Relaxed point defects in Li6ZnSi3Te2Se8 (C2)

Each is one defect in a periodic cell, named by the atoms that it adds and removes. Nearby atoms may have rearranged, and its site needn't be the most stable one. Unless it was free, the lattice is the bulk crystal's, which may come from another functional.

Zn in place of one Si atom (Li18Se24Si8Te6Zn4, charge -1, atomic moments summing to 0.6 μB), relaxed in r2SCAN+rVV10:
60
Lattice="6.411 -8.7539 -0.0354 6.411 8.7539 -0.0354 -0.1829 0 12.5733" pbc="T T T"
Si 6.346 2.733 -0.01
Se 8.129 -4.365 0.516
Se 1.807 -1.335 0.543
Se 8.175 1.602 0.58
Li 9.995 -2.744 1.184
Li 10.08 3.164 1.186
Li 3.615 0.242 1.33
Te 5.605 -7.478 1.818
Te 5.782 -1.523 1.859
Te 5.767 4.35 1.898
Li 7.927 6.006 2.531
Li 7.706 -5.724 2.561
Li 7.8 0.209 2.569
Se 9.764 -1.143 3.026
Se 3.371 -4.231 3.302
Se 3.262 1.671 3.359
Si 5.162 -3.029 3.859
Si 5.083 2.86 3.887
Zn 11.666 -0.201 4.163
Se 6.983 -4.27 4.433
Se 6.905 1.59 4.429
Se 7.178 7.211 4.478
Li 9 -2.76 4.862
Li 2.562 -0.004 5.123
Li 8.956 2.972 5.064
Se 4.573 -1.515 5.478
Se 4.501 4.38 5.498
Se 10.863 1.538 5.597
Zn 6.376 -0.026 6.248
Zn 6.447 5.776 6.223
Zn 6.278 -5.854 6.282
Se 8.237 -1.471 6.987
Se 1.756 1.452 7.047
Se 8.186 4.267 7.096
Li 3.723 -2.874 7.439
Li 10.184 0.138 7.499
Li 3.742 2.975 7.465
Se 5.753 7.379 8.028
Se 5.762 -4.225 8.093
Se 5.729 1.516 8.1
Si 7.572 -2.959 8.608
Si 1.121 -0.075 8.623
Si 7.54 2.78 8.692
Se 9.369 -4.157 9.178
Se 2.947 -1.246 9.175
Se 9.325 1.609 9.327
Li 4.787 -5.611 9.922
Li 4.826 6.063 9.869
Li 4.78 0.209 9.988
Te 6.806 -7.373 10.58
Te 6.864 -1.502 10.625
Te 6.792 4.301 10.623
Li 2.485 -2.633 11.191
Li 2.511 3.143 11.197
Li 8.963 0.209 11.342
Se 10.8 -1.423 11.848
Se 4.319 -4.208 11.892
Se 4.335 1.577 11.988
Si 6.176 -3.131 12.502
Si 6.177 8.527 12.505

Si in place of one Se atom (Li18Se23Si10Te6Zn3, charge -2), loosely relaxed in r2SCAN+rVV10:
60
Lattice="6.411 -8.7539 -0.0354 6.411 8.7539 -0.0354 -0.1829 0 12.5733" pbc="T T T"
Si 6.231 -2.966 0.143
Se 8.313 1.639 0.362
Se 8.156 -4.247 0.469
Se 1.828 -1.299 0.588
Li 10.042 -2.782 1.175
Li 10.036 3.341 1.197
Li 3.716 0.269 1.439
Te 5.751 -7.34 1.865
Te 5.765 4.251 1.86
Li 7.723 -5.464 2.488
Li 8.528 0.536 2.522
Li 7.779 6.022 2.502
Te 6.076 -0.822 2.556
Se 3.386 -3.955 3.28
Se 9.86 -1.363 3.274
Se 3.045 1.759 3.34
Si 11.628 -0.129 3.822
Si 5.059 2.645 3.871
Si 5.131 -2.733 4.062
Si 6.8 1.162 4.27
Se 6.875 -4.203 4.434
Se 7.03 7.379 4.435
Li 8.901 2.843 4.756
Li 8.943 -2.92 5.023
Li 2.634 0.037 5.087
Se 10.944 1.408 5.39
Se 4.5 4.299 5.449
Se 4.38 -1.593 5.881
Zn 6.346 -5.848 6.208
Zn 6.318 -0.044 6.236
Zn 6.331 5.747 6.193
Se 8.143 4.208 6.88
Se 8.148 -1.583 6.992
Se 1.744 1.388 7.037
Li 10.084 -0.004 7.324
Li 3.734 2.961 7.443
Li 3.652 -3.094 7.703
Se 5.715 7.359 8.023
Se 5.77 -4.404 8.112
Se 5.687 1.516 8.106
Si 7.548 -3.04 8.645
Si 7.498 2.783 8.569
Si 1.097 -0.102 8.651
Se 9.339 1.622 9.079
Se 9.377 -4.229 9.185
Se 2.88 -1.286 9.277
Li 4.761 6.06 9.92
Li 4.74 -5.681 9.966
Li 4.81 0.147 9.971
Te 6.795 4.303 10.539
Te 6.821 -7.348 10.588
Te 6.806 -1.587 10.57
Li 8.893 0.161 11.071
Li 2.488 -2.73 11.295
Li 2.563 3.161 11.287
Se 4.323 -4.281 11.862
Se 10.803 -1.332 11.908
Se 4.391 1.518 11.985
Si 6.213 2.709 12.501
Si 6.221 8.576 12.518

Si in place of one Se atom (Li18Se23Si10Te6Zn3, charge -1, atomic moments summing to 0.5 μB), relaxed in r2SCAN+rVV10:
60
Lattice="6.411 -8.7539 -0.0354 6.411 8.7539 -0.0354 -0.1829 0 12.5733" pbc="T T T"
Si 6.421 -2.931 -0.007
Se 8.339 1.669 0.352
Se 8.22 -4.174 0.529
Se 1.822 -1.311 0.594
Li 10.135 -2.711 1.221
Li 10.076 3.319 1.237
Li 3.678 0.263 1.413
Te 5.729 -7.355 1.871
Te 5.771 4.25 1.866
Li 7.656 -5.471 2.51
Te 6 -0.973 2.456
Li 8.521 0.512 2.481
Li 7.775 6.021 2.514
Se 3.346 -4.008 3.299
Se 9.83 -1.37 3.314
Se 3.008 1.75 3.295
Si 11.605 -0.137 3.842
Si 5.02 2.625 3.822
Si 5.09 -2.804 4.074
Si 6.758 1.092 4.19
Se 7.01 7.373 4.437
Se 6.853 -4.227 4.48
Li 8.898 2.806 4.739
Li 8.948 -2.955 5.054
Li 2.605 0.042 5.068
Se 10.92 1.394 5.41
Se 4.511 4.246 5.439
Se 4.348 -1.608 5.852
Zn 6.285 -0.076 6.19
Zn 6.329 5.728 6.181
Zn 6.313 -5.868 6.254
Se 8.138 4.182 6.848
Se 8.134 -1.578 7.001
Se 1.736 1.396 7.038
Li 10.087 -0.001 7.364
Li 3.747 2.938 7.461
Li 3.628 -3.107 7.676
Se 5.713 7.347 8.015
Se 5.724 1.486 8.085
Se 5.756 -4.385 8.16
Si 7.554 -3.046 8.636
Si 1.085 -0.102 8.637
Si 7.517 2.781 8.559
Se 9.393 1.682 9.096
Se 9.369 -4.229 9.202
Se 2.876 -1.285 9.248
Li 4.771 6.058 9.912
Li 4.757 0.185 9.958
Li 4.752 -5.597 10.079
Te 6.861 -1.483 10.538
Te 6.809 4.305 10.525
Te 6.814 -7.355 10.603
Li 8.99 0.224 11.081
Li 2.46 -2.668 11.272
Li 2.561 3.149 11.294
Se 10.811 -1.342 11.899
Se 4.385 -4.093 11.999
Se 4.406 1.527 11.991
Si 6.228 2.728 12.493
Si 6.22 8.567 12.53

Si in place of one Te atom (Li18Se24Si10Te5Zn3, charge -2), loosely relaxed in r2SCAN+rVV10:
60
Lattice="6.411 -8.7539 -0.0354 6.411 8.7539 -0.0354 -0.1829 0 12.5733" pbc="T T T"
Si 6.423 2.728 -0.004
Si 6.337 8.623 0.226
Se 8.235 -4.235 0.542
Se 1.811 -1.407 0.518
Se 8.296 1.641 0.557
Li 10.036 -2.608 1.282
Li 3.535 0.231 1.3
Li 10.339 3.032 1.333
Si 5.842 -7.374 1.888
Te 5.789 -1.489 1.879
Te 5.801 4.339 1.907
Li 7.649 -5.71 2.468
Li 7.923 0.191 2.519
Li 7.897 6.086 2.54
Se 3.318 -4.174 3.306
Se 9.709 -1.271 3.339
Se 3.226 1.719 3.307
Si 11.585 0.037 3.574
Si 5.125 -2.999 3.866
Si 5.093 2.823 3.868
Se 6.936 -4.267 4.413
Se 6.916 1.526 4.399
Se 6.89 7.344 4.396
Li 8.969 -2.898 5.02
Li 2.434 0.028 4.996
Li 8.97 2.928 5.005
Se 10.903 1.386 5.409
Se 4.479 -1.484 5.476
Se 4.503 4.293 5.534
Zn 6.266 -5.894 6.186
Zn 6.329 -0.039 6.229
Zn 6.348 5.822 6.199
Se 8.161 -1.513 7.001
Se 1.714 1.408 7.03
Se 8.156 4.295 7.009
Li 10.173 0.044 7.39
Li 3.707 -2.882 7.452
Li 3.7 2.916 7.488
Se 5.723 -4.291 8.07
Se 5.74 1.514 8.093
Se 5.74 7.359 8.089
Si 7.523 -3.003 8.622
Si 7.548 2.809 8.642
Si 1.097 -0.057 8.696
Se 9.346 -4.175 9.177
Se 2.946 -1.241 9.183
Se 9.367 1.631 9.193
Li 4.835 -5.642 9.983
Li 4.778 0.217 9.989
Li 4.785 6.066 9.975
Te 6.846 -1.504 10.611
Te 6.828 4.306 10.604
Te 6.819 -7.396 10.672
Li 2.552 -2.664 11.21
Li 2.504 3.142 11.246
Li 9.049 0.229 11.288
Se 10.832 -1.392 11.949
Se 4.38 -4.24 11.966
Se 4.394 1.586 11.995
Si 6.217 -3.112 12.535

Si in place of one Li atom (Li17Se24Si10Te6Zn3, charge +3), loosely relaxed in r2SCAN+rVV10:
60
Lattice="6.411 -8.7539 -0.0354 6.411 8.7539 -0.0354 -0.1829 0 12.5733" pbc="T T T"
Se 8.317 -4.258 0.526
Se 1.822 -1.362 0.542
Se 8.214 1.495 0.711
Li 10.087 -2.674 1.238
Li 3.53 0.308 1.218
Li 10.179 3.259 1.332
Te 5.808 -7.293 1.844
Te 5.794 -1.444 1.878
Te 5.818 4.31 1.882
Li 7.859 -5.589 2.539
Li 7.82 6.165 2.539
Si 7.651 0.22 2.55
Se 9.453 -1.071 3.21
Se 3.3 -4.005 3.3
Se 3.25 1.594 3.297
Si 11.456 0.125 3.819
Si 5.017 2.824 3.778
Si 5.14 -2.984 4.018
Se 6.594 7.318 4.345
Se 6.907 -4.31 4.441
Se 6.955 1.47 4.376
Li 8.908 -2.952 5.035
Li 2.347 -0.084 5.003
Li 8.971 3.082 4.965
Se 4.496 -1.449 5.545
Se 10.813 1.481 5.498
Se 4.499 4.24 5.468
Zn 6.316 -5.873 6.326
Zn 6.263 5.768 6.343
Zn 6.386 -0.214 6.431
Se 8.284 -1.564 7.011
Se 1.693 1.339 6.97
Se 8.152 4.316 6.996
Li 3.662 2.842 7.43
Li 3.735 -2.925 7.497
Li 10.194 0.025 7.511
Se 5.782 1.542 8.005
Se 5.776 -4.287 8.122
Se 5.724 7.32 8.149
Si 7.638 -3.073 8.623
Si 1.118 -0.116 8.646
Si 7.594 2.787 8.613
Se 9.449 -4.25 9.147
Se 2.968 -1.246 9.163
Se 9.424 1.67 9.214
Li 4.832 0.194 9.86
Li 4.799 -5.54 10.042
Li 4.858 5.961 10.047
Te 6.93 -1.497 10.546
Te 6.825 -7.361 10.585
Te 6.976 4.22 10.688
Li 2.618 -2.577 11.197
Li 9.053 0.175 11.181
Li 2.555 3.12 11.189
Se 4.394 1.495 11.915
Se 10.818 -1.366 11.966
Se 4.433 -4.103 12.059
Si 6.376 -3.097 12.433
Si 6.117 2.708 12.535
Si 6.238 8.551 12.499

Si in place of one Zn atom (Li18Se24Si10Te6Zn2, charge +2), loosely relaxed in r2SCAN+rVV10:
60
Lattice="6.411 -8.7539 -0.0354 6.411 8.7539 -0.0354 -0.1829 0 12.5733" pbc="T T T"
Se 8.279 -4.24 0.543
Se 1.853 -1.35 0.504
Se 8.241 1.536 0.471
Li 10.039 3.133 1.209
Li 10.071 -2.606 1.4
Li 3.698 0.187 1.355
Te 5.843 -7.321 1.87
Te 5.826 4.304 1.899
Te 5.893 -1.585 1.958
Li 7.952 -5.699 2.494
Li 7.894 0.277 2.518
Li 7.875 6.061 2.495
Se 3.283 -4.224 3.316
Se 3.344 1.627 3.371
Se 9.74 -1.087 3.483
Si 11.668 -0.04 3.822
Si 5.054 -3.03 3.888
Si 5.164 2.817 3.872
Se 6.954 1.512 4.432
Se 6.997 7.4 4.444
Se 6.928 -4.428 4.492
Li 9.003 -2.917 5.036
Li 2.594 0.021 5.074
Li 8.863 3.007 5.07
Se 4.513 -1.572 5.541
Se 11.004 1.55 5.525
Se 4.525 4.338 5.468
Si 6.318 -5.825 6.249
Zn 6.323 -0.03 6.252
Zn 6.32 5.812 6.252
Se 8.129 -1.573 6.964
Se 1.629 1.549 6.983
Se 8.114 4.338 7.037
Li 10.045 0.019 7.433
Li 3.777 3.002 7.43
Li 3.636 -2.916 7.465
Se 5.711 -4.427 8.008
Se 5.688 1.512 8.073
Se 5.644 7.401 8.061
Si 7.586 -3.031 8.616
Si 7.476 2.818 8.634
Si 0.971 -0.039 8.686
Se 2.901 -1.083 9.018
Se 9.3 1.633 9.133
Se 9.359 -4.224 9.181
Li 4.69 -5.693 10.005
Li 4.748 0.276 9.987
Li 4.763 6.064 10.008
Te 6.753 -1.58 10.544
Te 6.795 -7.313 10.63
Te 6.814 4.311 10.604
Li 2.567 -2.602 11.1
Li 8.942 0.193 11.145
Li 2.597 3.135 11.286
Se 4.358 -4.236 11.956
Se 10.781 -1.346 11.998
Se 4.388 1.539 12.03
Si 6.229 -3.164 12.534
Si 6.225 2.702 12.534
Si 6.228 8.531 12.533

Si in place of one Zn atom (Li18Se24Si10Te6Zn2, charge +1, atomic moments summing to 0.5 μB), relaxed in r2SCAN+rVV10:
60
Lattice="6.411 -8.7539 -0.0354 6.411 8.7539 -0.0354 -0.1829 0 12.5733" pbc="T T T"
Si 6.377 8.532 0.007
Se 8.226 1.571 0.481
Se 8.289 -4.161 0.552
Se 1.805 -1.357 0.587
Li 3.579 0.303 1.274
Li 10.037 3.159 1.255
Li 10.056 -2.558 1.444
Te 5.748 -1.45 1.785
Te 5.831 -7.311 1.906
Te 5.774 4.311 1.877
Li 7.902 -5.592 2.511
Li 7.827 0.245 2.489
Li 7.771 6.071 2.549
Se 3.228 -4.131 3.288
Se 3.287 1.668 3.357
Se 9.715 -1.046 3.5
Si 5.008 -2.888 3.781
Si 11.646 0 3.883
Si 5.127 2.832 3.865
Se 6.827 -4.212 4.333
Se 6.942 1.546 4.398
Se 6.954 7.398 4.484
Li 8.948 -2.909 4.998
Li 8.945 2.991 5.015
Li 2.534 0.071 5.099
Se 4.478 -1.475 5.497
Se 4.494 4.336 5.479
Se 11.117 1.608 5.556
Si 6.604 -5.825 6.152
Zn 6.341 -0.024 6.216
Zn 6.311 5.779 6.291
Se 8.173 -1.536 6.956
Se 8.14 4.301 7.001
Se 1.712 1.329 7.181
Li 3.701 -2.935 7.409
Li 10.158 0.037 7.44
Li 3.746 2.924 7.428
Se 5.783 -4.44 7.916
Se 5.72 1.503 8.067
Se 5.681 7.308 8.141
Si 7.588 -3.04 8.561
Si 7.509 2.811 8.624
Si 1.097 -0.242 8.796
Se 9.358 -4.237 9.151
Se 9.329 1.632 9.158
Se 2.957 -1.382 9.252
Li 4.806 -5.709 9.903
Li 4.733 0.213 9.947
Li 4.727 6.025 10.055
Te 6.773 -1.589 10.505
Te 6.819 4.311 10.598
Te 6.834 -7.415 10.654
Li 8.922 0.203 11.166
Li 2.573 -2.766 11.316
Li 2.538 3.178 11.28
Se 4.446 -4.359 11.941
Se 4.364 1.579 11.947
Se 10.748 -1.342 12.026
Si 6.224 -3.131 12.506
Si 6.202 2.714 12.512

Zn in place of one Li atom (Li35Se48Si18Te12Zn7, charge +1), relaxed in r2SCAN+rVV10:
120
Lattice="-12.8219 -5.836 0.0707 -6.228 -2.918 -12.5379 6.411 -14.5899 -0.0354" pbc="T T T"
Si -12.679 -6.042 -12.48
Se -10.794 -18.851 -11.955
Se -4.392 -15.922 -11.991
Se -4.378 -10.067 -11.981
Se -10.779 -12.991 -11.941
Se -17.228 -10.112 -11.93
Se -10.8 -7.203 -11.896
Li -8.998 -17.244 -11.192
Li -2.573 -14.334 -11.217
Li -8.947 -11.439 -11.201
Li -15.457 -8.5 -11.167
Li -8.958 -5.548 -11.185
Li -15.363 -14.34 -11.144
Te -0.418 -16.099 -10.658
Te -6.825 -19.014 -10.609
Te -13.239 -16.107 -10.579
Te -6.827 -13.183 -10.615
Te -13.29 -10.249 -10.588
Te -6.846 -7.316 -10.637
Li -4.774 -17.25 -9.971
Li -4.788 -11.436 -9.983
Li -4.79 -5.592 -9.969
Li -11.196 -20.194 -9.939
Li -11.201 -14.373 -9.947
Zn -11.315 -8.556 -9.946
Se -9.357 -21.696 -9.157
Se -2.951 -18.738 -9.201
Se -9.368 -15.839 -9.151
Se -2.96 -12.908 -9.188
Se -9.445 -9.953 -9.203
Se -2.939 -7.053 -9.199
Si -7.543 -20.511 -8.652
Si -1.115 -17.581 -8.667
Si -1.121 -11.758 -8.662
Si -7.566 -8.768 -8.652
Si -7.538 -14.671 -8.633
Si -13.93 -11.762 -8.548
Se -5.737 -15.961 -8.087
Se -12.134 -13.056 -8.051
Se 0.678 -13.056 -8.118
Se -5.829 -10.137 -8.126
Se -5.736 -4.3 -8.085
Se -12.107 -7.225 -8.042
Li -3.723 -14.558 -7.47
Li -3.759 -8.747 -7.516
Li -10.126 -17.498 -7.436
Li -10.151 -11.646 -7.442
Li -10.109 -5.762 -7.439
Li -3.733 -2.895 -7.449
Se -1.754 -10.254 -7.051
Se -8.125 -19.043 -7.009
Se -1.741 -16.093 -7.045
Se -8.175 -13.163 -7.025
Se -14.551 -10.248 -6.955
Se -8.185 -7.329 -7
Zn 0.08 -14.612 -6.277
Zn 0.08 -8.806 -6.279
Zn -6.329 -5.857 -6.25
Zn -6.318 -17.517 -6.246
Zn -6.356 -11.702 -6.237
Zn -12.709 -8.825 -6.168
Se -4.495 -19.009 -5.505
Se -10.905 -16.102 -5.472
Se 1.908 -16.102 -5.511
Se -4.508 -13.16 -5.508
Se -10.875 -10.277 -5.459
Se -4.503 -7.351 -5.531
Li -2.516 -17.475 -5.073
Li -2.513 -11.648 -5.07
Li -2.523 -5.823 -5.057
Li -8.932 -20.41 -5.028
Li -8.933 -14.557 -5.042
Li -8.921 -8.728 -5.021
Se -0.5 -7.216 -4.458
Se -6.92 -15.955 -4.419
Se -0.506 -13.056 -4.436
Se -6.918 -10.124 -4.407
Se -13.317 -7.215 -4.4
Se -6.923 -4.301 -4.407
Si -5.118 -14.658 -3.883
Si 1.296 -11.755 -3.913
Si -5.106 -8.836 -3.894
Si -5.114 -3.021 -3.868
Si -11.518 -11.772 -3.835
Si -11.521 -5.914 -3.845
Se -3.286 -15.827 -3.36
Se 3.133 -12.916 -3.393
Se -3.278 -9.993 -3.352
Se -9.682 -12.922 -3.302
Se -9.694 -7.084 -3.318
Se -3.286 -4.186 -3.322
Li -1.441 -8.525 -2.565
Li -1.448 -2.689 -2.58
Li -7.864 -17.269 -2.533
Li -1.443 -14.375 -2.548
Li -7.86 -11.43 -2.506
Li -7.869 -5.615 -2.533
Te -5.812 -19.017 -1.898
Te 0.628 -16.135 -1.889
Te -5.807 -13.178 -1.886
Te 0.605 -10.262 -1.928
Te -5.797 -7.328 -1.911
Te 0.603 -4.426 -1.937
Li 2.755 -14.315 -1.355
Li -3.673 -17.25 -1.333
Li -3.666 -11.419 -1.324
Li -10.082 -8.504 -1.298
Li 2.749 -8.507 -1.342
Li -3.654 -5.623 -1.309
Se -1.85 -13.003 -0.55
Se -1.852 -1.33 -0.572
Se -8.251 -15.928 -0.511
Se -8.239 -10.046 -0.489
Se -1.833 -7.172 -0.544
Se -8.266 -4.275 -0.507
Si -6.409 -14.793 0.034
Si -0.006 -11.869 -0.007
Si -6.372 -8.937 0.009
Si 0.007 -6.027 -0.007
Si -0.009 -0.199 -0.009

Li in place of one Zn atom (Li37Se48Si18Te12Zn5, charge -1), relaxed in r2SCAN+rVV10:
120
Lattice="-12.8219 -5.836 0.0707 -6.228 -2.918 -12.5379 6.411 -14.5899 -0.0354" pbc="T T T"
Si -6.212 -14.79 -12.533
Si -12.639 -11.876 -12.499
Si -6.222 -8.971 -12.527
Si -12.652 -6.046 -12.491
Se -10.799 -18.845 -11.953
Se -4.376 -15.931 -11.969
Se -4.372 -10.09 -11.972
Se -10.796 -13.013 -11.947
Se -17.216 -10.097 -11.92
Se -10.833 -7.215 -11.923
Li -8.968 -5.648 -11.283
Li -8.979 -17.261 -11.181
Li -15.385 -14.331 -11.156
Li -2.545 -14.341 -11.214
Li -8.968 -11.449 -11.166
Li -15.411 -8.497 -11.136
Te -6.847 -19.032 -10.6
Te -13.257 -16.064 -10.616
Te -0.439 -16.149 -10.635
Te -6.827 -13.197 -10.602
Te -13.255 -10.27 -10.575
Te -6.837 -7.366 -10.613
Li -4.775 -17.317 -9.971
Li -4.779 -11.456 -9.972
Li -4.791 -5.618 -9.982
Li -11.244 -20.169 -9.914
Li -11.2 -14.375 -9.937
Li -11.213 -8.545 -9.907
Se -2.971 -18.877 -9.295
Se -2.937 -12.898 -9.198
Se -2.95 -7.085 -9.193
Se -9.394 -21.671 -9.137
Se -9.36 -15.842 -9.143
Se -9.366 -10.016 -9.148
Si -1.196 -17.666 -8.672
Si -1.087 -11.739 -8.691
Si -7.556 -20.518 -8.612
Si -7.523 -14.69 -8.616
Si -13.94 -11.763 -8.581
Si -7.535 -8.851 -8.619
Se -5.721 -15.985 -8.086
Se 0.665 -12.997 -8.137
Se -5.731 -10.144 -8.088
Se -5.77 -4.348 -8.107
Se -12.138 -13.056 -8.048
Se -12.162 -7.227 -8.042
Li -3.662 -14.605 -7.502
Li -3.716 -8.74 -7.482
Li -10.14 -5.826 -7.454
Li -3.779 -2.912 -7.453
Li -10.167 -17.481 -7.421
Li -10.127 -11.661 -7.422
Se -1.764 -16.197 -7.088
Se -1.732 -10.242 -7.066
Se -8.163 -19.023 -6.986
Se -8.142 -13.189 -6.994
Se -14.579 -10.269 -6.967
Se -8.16 -7.368 -6.993
Li 0.09 -14.657 -6.283
Zn 0.102 -8.811 -6.286
Zn -6.312 -17.562 -6.25
Zn -6.297 -11.726 -6.249
Zn -12.756 -8.786 -6.206
Zn -6.326 -5.876 -6.245
Se -4.469 -19.027 -5.5
Se 1.946 -16.192 -5.478
Se -4.452 -13.188 -5.523
Se -10.919 -10.268 -5.459
Se -4.49 -7.365 -5.507
Se -10.89 -16.079 -5.435
Li -2.458 -17.499 -5.076
Li -2.46 -11.639 -5.076
Li -2.513 -5.826 -5.053
Li -8.977 -20.431 -5.007
Li -8.908 -14.575 -5.018
Li -8.928 -8.753 -5.024
Se -6.886 -15.973 -4.418
Se -0.471 -12.99 -4.429
Se -6.905 -10.147 -4.419
Se -13.333 -7.217 -4.374
Se -0.498 -7.228 -4.45
Se -6.876 -4.342 -4.384
Si -5.078 -14.677 -3.894
Si 1.282 -11.736 -3.877
Si -5.105 -8.849 -3.876
Si -5.036 -3.073 -3.86
Si -11.527 -11.766 -3.835
Si -11.525 -5.928 -3.845
Se -3.244 -15.831 -3.354
Se 3.133 -12.896 -3.372
Se -9.686 -12.918 -3.308
Se -3.276 -10.013 -3.344
Se -9.697 -7.102 -3.312
Se -3.258 -4.289 -3.246
Li -1.392 -14.33 -2.586
Li -1.431 -8.549 -2.559
Li -1.455 -2.73 -2.582
Li -7.846 -17.282 -2.534
Li -7.844 -11.452 -2.525
Li -7.872 -5.618 -2.518
Te -5.798 -19.025 -1.895
Te 0.618 -16.152 -1.928
Te -5.79 -13.189 -1.906
Te 0.636 -10.232 -1.88
Te -5.819 -7.359 -1.892
Te 0.605 -4.444 -1.916
Li 2.729 -14.338 -1.363
Li -3.662 -17.247 -1.327
Li -3.652 -11.434 -1.312
Li -10.083 -8.507 -1.279
Li 2.765 -8.499 -1.338
Li -3.681 -5.663 -1.239
Se -1.84 -1.336 -0.597
Se -8.243 -15.925 -0.525
Se -1.826 -13.009 -0.542
Se -8.255 -10.085 -0.523
Se -1.823 -7.212 -0.532
Se -8.271 -4.259 -0.508
Si -6.406 -14.781 0.033
Si -0.009 -0.199 -0.006
